Relaxed point defects in W4Se11In3 (P-3)

Each is one defect in a periodic cell, named by the atoms that it adds and removes. Nearby atoms may have rearranged, and its site needn't be the most stable one. Unless it was free, the lattice is the bulk crystal's, which may come from another functional.

Se in place of one In atom (In17Se67W24, charge +1), loosely relaxed in r2SCAN+rVV10:
108
Lattice="10.014 5.7816 0 0 11.5631 0 0 0 22.3071" pbc="T T T"
Se 1.663 0.966 1.626
Se 3.337 3.855 1.633
Se 1.661 6.739 1.631
Se 5 6.745 1.628
Se 8.339 6.738 1.628
Se -0.001 9.631 1.629
Se 3.335 9.634 1.627
Se 6.678 9.635 1.63
Se 10.009 9.636 1.631
Se 5.003 12.523 1.631
Se 8.337 12.528 1.638
Se 6.671 15.413 1.634
W 3.332 1.924 3.279
W 1.664 4.813 3.284
W 5.006 4.822 3.284
W 3.328 7.709 3.28
W 6.67 7.707 3.278
W 10.005 7.708 3.279
W 1.668 10.601 3.277
W 5.003 10.592 3.28
W 8.344 10.6 3.286
W 6.664 13.49 3.29
W 10.011 13.488 3.285
W 8.342 16.372 3.282
Se 1.659 0.968 4.923
Se 3.343 3.852 4.929
Se 6.672 3.855 4.939
Se 1.664 6.736 4.93
Se 8.337 6.734 4.921
Se 4.997 6.755 4.926
Se 0.01 9.636 4.927
Se 3.333 9.634 4.934
Se 6.679 9.632 4.928
Se 10.011 9.629 4.938
Se 4.993 12.512 4.927
Se 8.338 12.531 4.937
Se 8.72 7.553 8.313
Se 5.622 13.488 8.329
Se 8.868 15.354 8.34
Se 2.355 3.98 8.354
Se 5.543 5.732 8.358
Se 2.257 7.757 8.397
Se 5.523 9.637 8.384
Se 8.959 11.506 8.37
Se 2.195 11.589 8.37
Se 0.047 3.795 9.456
In 6.64 11.548 9.748
In 3.386 13.493 9.696
In 9.971 17.294 9.721
In 3.388 5.888 9.83
In 0.041 7.737 9.758
In 6.578 7.685 9.766
In 3.318 9.698 9.793
In 6.676 15.413 9.773
In 0.007 3.929 12.345
In 6.64 7.675 12.529
In 6.66 11.603 12.524
In 3.39 13.512 12.467
In 10.002 13.521 12.53
In 9.968 17.309 12.498
In 6.672 3.859 12.563
In 3.382 5.809 12.601
In 3.332 9.647 12.578
Se 1.094 1.984 13.693
Se 1.091 5.777 13.836
Se 7.834 9.636 13.758
Se 4.443 3.841 13.923
Se 7.781 5.798 13.921
Se 1.089 9.652 13.917
Se 4.445 11.609 13.897
Se 7.801 13.491 13.91
Se 4.469 7.744 13.967
Se 0.001 1.92 17.402
Se 1.679 4.809 17.407
Se 5.017 4.821 17.41
Se 0.006 7.703 17.402
Se 3.333 7.704 17.415
Se 6.682 7.704 17.401
Se 1.68 10.601 17.413
Se 5.015 10.587 17.411
Se 8.352 10.6 17.403
Se 3.343 13.485 17.401
Se 6.672 13.485 17.409
Se 8.356 16.367 17.41
W 0.006 3.848 19.052
W 3.349 3.848 19.055
W 1.671 6.736 19.059
W 5.013 6.744 19.057
W 8.351 6.737 19.053
W 0.011 9.628 19.057
W 3.345 9.63 19.062
W 6.687 9.629 19.056
W 1.674 12.526 19.057
W 5.01 12.518 19.056
W 8.35 12.524 19.054
W 6.682 15.412 19.058
Se 0.002 1.923 20.705
Se 1.676 4.808 20.706
Se 5.014 4.815 20.708
Se 0.004 7.702 20.708
Se 3.341 7.702 20.71
Se 6.684 7.703 20.706
Se 1.676 10.598 20.71
Se 5.017 10.592 20.709
Se 8.354 10.597 20.705
Se 3.344 13.486 20.707
Se 6.679 13.484 20.707
Se 8.353 16.374 20.707

Se in place of one In atom (In17Se67W24, charge -1), loosely relaxed in r2SCAN+rVV10:
108
Lattice="10.014 5.7816 0 0 11.5631 0 0 0 22.3071" pbc="T T T"
Se 1.65 0.966 1.603
Se 3.327 3.856 1.599
Se 6.66 3.854 1.597
Se 1.651 6.748 1.603
Se 8.325 6.746 1.595
Se 4.987 6.755 1.601
Se 3.321 9.643 1.609
Se 6.662 9.642 1.605
Se 9.996 9.643 1.598
Se 4.99 12.522 1.603
Se 8.328 12.532 1.606
Se 10.008 15.419 1.606
W 3.323 1.928 3.25
W 1.654 4.817 3.248
W 4.997 4.826 3.248
W 8.33 4.815 3.244
W 9.987 7.718 3.245
W 3.316 7.714 3.254
W 6.659 7.713 3.25
W 1.654 10.606 3.264
W 4.991 10.599 3.26
W 8.332 10.604 3.256
W 6.652 13.495 3.253
W 9.998 13.493 3.257
Se 1.641 0.984 4.894
Se 3.335 3.858 4.893
Se 6.663 3.86 4.905
Se 1.65 6.737 4.904
Se 8.324 6.736 4.891
Se 4.988 6.755 4.901
Se 3.323 9.637 4.917
Se 6.669 9.636 4.908
Se 10.002 9.639 4.908
Se 4.987 12.525 4.91
Se 8.321 12.536 4.902
Se 9.998 15.422 4.915
Se 8.92 7.848 8.008
Se 2.349 11.614 8.016
Se 2.255 3.97 8.276
Se 5.613 5.777 8.392
Se 2.23 7.786 8.391
Se 5.571 9.705 8.438
Se 8.964 11.751 8.416
Se 5.791 13.652 8.387
Se 9.155 15.892 9.064
In 3.351 13.462 9.424
In 9.992 9.563 9.531
In 6.905 7.741 9.551
In 3.237 9.861 9.638
In 3.358 5.842 9.711
In 6.722 11.625 9.738
In 0.106 7.773 9.891
In 6.674 3.988 9.953
Se 0.069 11.568 10.703
In 3.256 13.361 12.241
In 6.698 7.627 12.344
In 9.952 9.479 12.325
In 3.259 9.614 12.419
In 3.292 5.706 12.48
In 6.664 11.526 12.511
In 0.018 7.589 12.64
In 6.559 3.799 12.705
In 9.81 17.004 13.241
Se 4.453 7.669 13.746
Se 1.101 1.829 13.788
Se 4.244 3.689 13.839
Se 1.066 5.556 13.844
Se 7.775 9.544 13.793
Se 4.387 11.555 13.787
Se 7.78 13.428 13.963
Se 7.45 5.812 14.151
Se 1.262 9.335 14.167
Se 0.01 1.926 17.396
Se 1.691 4.811 17.398
Se 5.026 4.821 17.393
Se 0.013 7.706 17.395
Se 3.348 7.708 17.393
Se 6.691 7.711 17.391
Se 1.689 10.613 17.408
Se 5.026 10.595 17.395
Se 8.363 10.606 17.393
Se 3.351 13.489 17.392
Se 6.68 13.489 17.403
Se 8.372 16.369 17.407
W 0.015 3.855 19.046
W 3.36 3.852 19.047
W 1.684 6.742 19.046
W 5.023 6.747 19.044
W 8.359 6.742 19.046
W 3.356 9.635 19.047
W 6.696 9.635 19.046
W 5.018 12.523 19.05
W 8.359 12.528 19.049
W 6.691 15.417 19.049
W 0.025 9.63 19.053
W 1.684 12.534 19.054
Se 0.009 1.93 20.7
Se 1.687 4.815 20.697
Se 5.024 4.822 20.699
Se 0.016 7.704 20.701
Se 3.352 7.707 20.697
Se 6.69 7.708 20.696
Se 1.689 10.602 20.703
Se 5.025 10.595 20.699
Se 8.361 10.601 20.698
Se 3.354 13.492 20.703
Se 6.687 13.49 20.701
Se 8.363 16.378 20.7

Se in place of one In atom (In17Se67W24, charge -3), loosely relaxed in r2SCAN+rVV10:
108
Lattice="10.014 5.7816 0 0 11.5631 0 0 0 22.3071" pbc="T T T"
Se 1.661 0.976 1.64
Se 3.335 3.856 1.642
Se 6.669 3.851 1.641
Se 1.659 6.744 1.642
Se 8.332 6.745 1.64
Se 4.998 6.755 1.643
Se 0 9.638 1.639
Se 3.338 9.644 1.644
Se 10 9.642 1.643
Se 6.673 9.642 1.652
Se 5 12.525 1.652
Se 8.331 12.532 1.65
W 3.332 1.93 3.297
W 1.66 4.813 3.29
W 5.006 4.824 3.288
W 3.323 7.718 3.292
W 6.669 7.713 3.297
W 9.996 7.716 3.29
W 1.671 10.611 3.288
W 5.002 10.6 3.305
W 8.34 10.606 3.304
W 6.663 13.496 3.304
W 10.005 13.492 3.293
W 8.338 16.376 3.288
Se 1.654 0.978 4.942
Se 3.343 3.861 4.943
Se 1.657 6.737 4.942
Se 8.334 6.735 4.944
Se 4.992 6.756 4.943
Se 0.009 9.642 4.936
Se 6.67 3.861 4.958
Se 3.328 9.641 4.961
Se 6.68 9.636 4.961
Se 10.008 9.635 4.962
Se 4.994 12.525 4.964
Se 8.336 12.542 4.96
Se 8.802 15.292 7.938
Se 8.951 7.729 8.048
Se 2.206 11.566 8.104
Se 2.292 7.729 8.324
Se 2.238 3.885 8.367
Se 5.621 5.767 8.373
Se 5.555 9.64 8.475
Se 8.974 11.513 8.478
Se 5.58 13.601 8.575
In 9.991 13.717 9.531
In 6.932 7.673 9.606
In 3.201 9.807 9.636
In 3.202 13.352 9.604
In 3.387 5.805 9.696
In 9.992 9.396 9.653
In 6.706 11.593 9.722
In 7.031 15.594 9.756
Se 9.658 5.659 10.795
In 10.001 13.623 12.326
In 3.185 1.846 12.399
In 6.715 7.64 12.4
In 9.991 9.483 12.438
In 3.237 9.663 12.437
In 6.658 3.924 12.506
In 3.31 5.766 12.455
In 6.688 11.55 12.493
In 9.891 17.271 13.243
Se 1.015 5.791 13.675
Se 4.357 3.777 13.777
Se 4.433 7.721 13.766
Se 4.424 11.571 13.829
Se 7.821 13.522 13.816
Se 7.769 9.583 13.854
Se 1.171 2.022 14.111
Se 1.193 9.42 14.114
Se 7.468 5.827 14.199
Se 1.679 4.812 17.372
Se 5.019 4.823 17.372
Se 0.006 7.708 17.374
Se 3.339 7.709 17.374
Se 6.683 7.711 17.376
Se 10.006 7.704 17.39
Se 1.679 10.611 17.387
Se 5.02 10.592 17.379
Se 8.355 10.607 17.379
Se 3.345 13.488 17.372
Se 6.676 13.488 17.378
Se 8.364 16.37 17.39
W 1.677 0.969 19.038
W 0.008 3.855 19.032
W 3.351 3.852 19.027
W 1.675 6.741 19.029
W 5.014 6.747 19.029
W 8.346 6.739 19.039
W 0.017 9.63 19.039
W 3.347 9.635 19.032
W 6.689 9.634 19.035
W 5.012 12.523 19.032
W 8.352 12.53 19.034
W 6.684 15.415 19.031
Se 0.002 1.929 20.689
Se 1.681 4.814 20.681
Se 5.015 4.819 20.682
Se 0.01 7.703 20.688
Se 3.343 7.707 20.683
Se 6.679 7.708 20.688
Se 1.682 10.603 20.689
Se 5.016 10.596 20.685
Se 8.355 10.602 20.687
Se 3.347 13.493 20.685
Se 6.68 13.49 20.685
Se 8.354 16.373 20.689

Se in place of one In atom (In17Se67W24, charge -2, atomic moments summing to 0.6 μB), loosely relaxed in r2SCAN+rVV10:
108
Lattice="10.014 5.7816 0 0 11.5631 0 0 0 22.3071" pbc="T T T"
Se 1.669 0.993 1.621
Se 3.343 3.876 1.623
Se 6.68 3.876 1.632
Se 1.664 6.764 1.624
Se 5.007 6.773 1.626
Se 8.339 6.761 1.629
Se 0.002 9.661 1.627
Se 3.343 9.661 1.624
Se 6.679 9.66 1.631
Se 10.01 9.661 1.624
Se 5.009 12.546 1.631
Se 8.339 12.555 1.63
W 3.339 1.951 3.276
W 1.668 4.833 3.273
W 5.009 4.845 3.274
W 8.347 4.838 3.286
W 3.332 7.735 3.273
W 6.676 7.732 3.28
W 10.006 7.734 3.27
W 1.678 10.63 3.271
W 5.008 10.62 3.283
W 8.347 10.628 3.28
W 6.672 13.516 3.287
W 10.011 13.514 3.276
Se 1.662 0.998 4.919
Se 0 3.874 4.934
Se 3.348 3.878 4.926
Se 6.672 3.881 4.94
Se 1.664 6.756 4.921
Se 4.999 6.777 4.925
Se 8.345 6.766 4.938
Se 0.022 9.662 4.922
Se 3.337 9.658 4.936
Se 6.686 9.66 4.934
Se 5.001 12.544 4.938
Se 8.344 12.558 4.938
Se 8.765 15.187 7.93
Se 2.276 11.521 8.058
Se 2.263 7.688 8.298
Se 2.197 3.869 8.379
Se 5.609 5.763 8.359
Se 8.903 11.328 8.4
Se 5.569 9.555 8.462
Se 5.548 13.515 8.498
Se 9.21 7.263 8.702
In 9.943 13.542 9.463
In 3.178 9.747 9.633
In 3.193 13.329 9.587
In 3.375 5.792 9.696
In 6.836 7.645 9.709
In 6.668 11.539 9.72
In 6.925 15.479 9.682
In 0.023 3.666 9.814
Se 9.804 16.852 10.731
In 9.953 13.66 12.273
In 3.187 1.897 12.377
In 6.637 3.931 12.447
In 3.216 9.69 12.429
In 3.266 5.815 12.462
In 6.641 7.698 12.493
In 6.652 11.578 12.493
In 9.962 9.627 12.577
In 9.895 5.802 13.188
Se 4.351 3.825 13.746
Se 1.004 5.906 13.751
Se 4.377 7.757 13.808
Se 4.383 11.609 13.81
Se 7.793 13.55 13.783
Se 7.714 9.644 13.917
Se 1.17 2.064 14.09
Se 7.491 5.819 14.139
Se 1.137 9.481 14.053
Se 0 1.928 17.398
Se 1.686 4.817 17.381
Se 5.025 4.827 17.38
Se 0.014 7.713 17.382
Se 3.345 7.712 17.384
Se 6.69 7.715 17.383
Se 1.687 10.614 17.391
Se 5.028 10.597 17.385
Se 8.364 10.612 17.389
Se 3.353 13.493 17.379
Se 6.685 13.493 17.384
Se 8.371 16.375 17.396
W 1.684 0.973 19.042
W 0.016 3.86 19.04
W 3.358 3.857 19.033
W 1.682 6.746 19.036
W 8.354 6.744 19.045
W 5.021 6.751 19.035
W 0.024 9.636 19.044
W 3.355 9.64 19.037
W 6.696 9.639 19.039
W 5.021 12.528 19.037
W 8.36 12.535 19.04
W 6.691 15.42 19.037
Se 0.01 1.932 20.694
Se 1.688 4.819 20.688
Se 5.023 4.824 20.687
Se 0.017 7.71 20.693
Se 3.35 7.712 20.688
Se 6.686 7.713 20.692
Se 1.689 10.607 20.694
Se 5.024 10.602 20.689
Se 8.362 10.607 20.692
Se 3.355 13.497 20.689
Se 6.686 13.495 20.69
Se 8.361 16.379 20.693

Se in place of one W atom (In18Se67W23, charge -2), relaxed in r2SCAN+rVV10:
108
Lattice="10.014 5.7816 0 0 11.5631 0 0 0 22.3071" pbc="T T T"
Se 5.209 12.472 1.54
Se 1.483 0.948 1.592
Se 0.027 3.859 1.636
Se 6.624 3.854 1.638
Se 3.328 3.95 1.617
Se 8.262 6.715 1.585
Se 1.664 6.793 1.604
Se 4.973 6.793 1.603
Se 6.713 9.609 1.605
Se 3.328 9.681 1.626
Se 8.396 12.503 1.591
Se 9.962 15.413 1.605
W 8.298 4.813 3.267
W 1.671 4.894 3.264
W 4.982 4.895 3.269
W 3.314 7.748 3.268
W 6.648 7.707 3.266
W 9.857 7.692 3.269
W 1.575 10.581 3.269
W 5.093 10.572 3.271
W 8.367 10.595 3.268
Se 3.398 12.738 3.278
W 6.793 13.478 3.271
W 10.003 13.498 3.263
Se 0.029 3.861 4.902
Se 3.333 3.947 4.907
Se 6.625 3.855 4.905
Se 8.257 6.71 4.949
Se 1.661 6.787 4.923
Se 4.971 6.8 4.928
Se 6.721 9.607 4.929
Se 3.327 9.678 4.919
Se 8.399 12.508 4.94
Se 9.966 15.408 4.925
Se 1.472 0.947 4.951
Se 5.215 12.459 5.011
Se 2.183 3.923 8.295
Se 5.549 5.814 8.338
Se 2.206 7.802 8.381
Se 8.902 7.778 8.359
Se 5.511 9.71 8.392
Se 2.215 11.593 8.382
Se 8.873 11.592 8.387
Se 5.55 13.558 8.365
Se 8.853 15.48 8.384
In 3.302 2.013 9.697
In 3.31 5.826 9.685
In 9.994 5.843 9.736
In 6.657 7.756 9.689
In 9.983 13.544 9.722
In 0.013 3.905 9.752
In 6.636 3.914 9.77
In 3.312 9.699 9.804
In 6.644 11.634 9.752
In 0.035 3.792 12.523
In 3.376 5.715 12.472
In 0.021 7.657 12.495
In 6.714 7.652 12.464
In 0.039 11.502 12.52
In 6.708 11.504 12.536
In 3.376 13.414 12.481
In 6.708 15.345 12.547
In 3.368 9.584 12.576
Se 1.167 1.867 13.89
Se 4.457 3.789 13.879
Se 1.157 5.74 13.866
Se 7.814 5.746 13.88
Se 4.509 7.623 13.874
Se 1.123 9.565 13.916
Se 7.816 9.554 13.888
Se 4.488 11.527 13.926
Se 7.841 13.421 13.919
Se 1.679 4.808 17.416
Se 5.012 4.824 17.416
Se 0.005 7.706 17.408
Se 3.333 7.706 17.416
Se 6.679 7.707 17.408
Se 10.011 7.709 17.418
Se 1.678 10.609 17.417
Se 5.015 10.592 17.418
Se 8.353 10.606 17.415
Se 3.343 13.491 17.41
Se 6.67 13.489 17.417
Se 8.353 16.373 17.414
W 1.676 0.969 19.067
W 0.008 3.856 19.066
W 3.346 3.852 19.069
W 6.681 3.856 19.064
W 1.67 6.736 19.065
W 5.011 6.746 19.065
W 8.347 6.74 19.063
W 0.009 9.634 19.062
W 3.344 9.634 19.065
W 6.684 9.633 19.064
W 5.007 12.522 19.067
W 8.348 12.531 19.065
Se -0.001 1.927 20.718
Se 1.678 4.813 20.727
Se 5.011 4.819 20.724
Se 0.004 7.708 20.715
Se 3.337 7.706 20.717
Se 6.68 7.706 20.716
Se 1.675 10.601 20.718
Se 5.014 10.595 20.719
Se 8.35 10.602 20.719
Se 3.343 13.491 20.726
Se 6.677 13.491 20.718
Se 8.352 16.377 20.718

Se in place of one W atom (In18Se67W23, charge -1, atomic moments summing to 0.8 μB), relaxed in r2SCAN+rVV10:
108
Lattice="10.014 5.7816 0 0 11.5631 0 0 0 22.3071" pbc="T T T"
Se 1.473 0.935 1.575
Se 0.03 3.856 1.64
Se 3.327 3.945 1.634
Se 6.623 3.856 1.632
Se 8.259 6.715 1.587
Se 1.664 6.798 1.601
Se 4.975 6.795 1.605
Se 6.713 9.612 1.6
Se 3.329 9.677 1.622
Se 5.195 12.476 1.554
Se 8.397 12.504 1.595
Se 9.96 15.411 1.605
W 8.295 4.809 3.267
W 1.681 4.903 3.266
W 4.978 4.891 3.268
W 3.313 7.748 3.267
W 6.647 7.717 3.265
W 9.86 7.685 3.269
W 1.576 10.579 3.268
W 5.092 10.564 3.269
W 8.365 10.592 3.267
Se 3.361 12.727 3.272
W 6.782 13.482 3.268
W 10.007 13.5 3.262
Se 0.03 3.858 4.9
Se 3.333 3.948 4.899
Se 6.624 3.855 4.908
Se 8.253 6.708 4.945
Se 1.66 6.795 4.925
Se 4.972 6.802 4.926
Se 6.721 9.611 4.931
Se 3.329 9.675 4.919
Se 8.398 12.51 4.932
Se 9.965 15.408 4.923
Se 1.464 0.938 4.965
Se 5.199 12.467 4.988
Se 2.216 3.865 8.337
Se 5.586 5.761 8.36
Se 2.249 7.741 8.377
Se 8.929 7.725 8.371
Se 5.545 9.655 8.382
Se 2.244 11.538 8.376
Se 8.916 11.537 8.39
Se 5.592 13.506 8.38
Se 8.887 15.431 8.38
In 0.013 0.007 9.731
In 3.34 1.941 9.694
In 3.348 5.782 9.703
In 0.009 7.716 9.71
In 6.685 7.714 9.698
In 6.685 11.571 9.743
In 0.032 3.849 9.768
In 6.682 3.863 9.772
In 3.347 9.644 9.788
In 0.007 3.846 12.547
In 3.345 5.771 12.492
In 0.005 7.704 12.489
In 6.684 7.703 12.478
In 0.004 11.559 12.52
In 6.682 11.558 12.528
In 3.343 13.492 12.477
In 3.34 9.63 12.566
In 6.681 15.412 12.552
Se 1.143 1.914 13.888
Se 4.436 3.846 13.882
Se 1.125 5.799 13.878
Se 7.789 5.802 13.888
Se 4.478 7.683 13.878
Se 1.094 9.621 13.897
Se 7.779 9.616 13.889
Se 4.45 11.59 13.89
Se 7.816 13.481 13.894
Se 1.678 4.808 17.417
Se 5.012 4.822 17.417
Se 0.004 7.706 17.409
Se 3.333 7.705 17.416
Se 6.679 7.706 17.409
Se 10.01 7.707 17.417
Se 1.677 10.606 17.417
Se 5.015 10.591 17.417
Se 8.353 10.605 17.416
Se 3.341 13.49 17.412
Se 6.67 13.489 17.418
Se 8.351 16.372 17.416
W 1.673 0.966 19.066
W 0.006 3.854 19.066
W 3.346 3.852 19.069
W 1.671 6.737 19.065
W 5.009 6.745 19.065
W 8.346 6.739 19.063
W 0.008 9.633 19.063
W 3.342 9.633 19.065
W 6.685 9.633 19.063
W 5.007 12.522 19.066
W 8.348 12.529 19.064
W 6.678 15.417 19.066
Se 1.676 4.813 20.724
Se 5.01 4.819 20.723
Se 0.004 7.707 20.714
Se 3.338 7.706 20.717
Se 6.679 7.706 20.714
Se 10.012 7.707 20.717
Se 1.675 10.6 20.716
Se 5.013 10.593 20.716
Se 8.351 10.601 20.717
Se 3.341 13.489 20.723
Se 6.677 13.489 20.717
Se 8.35 16.376 20.716
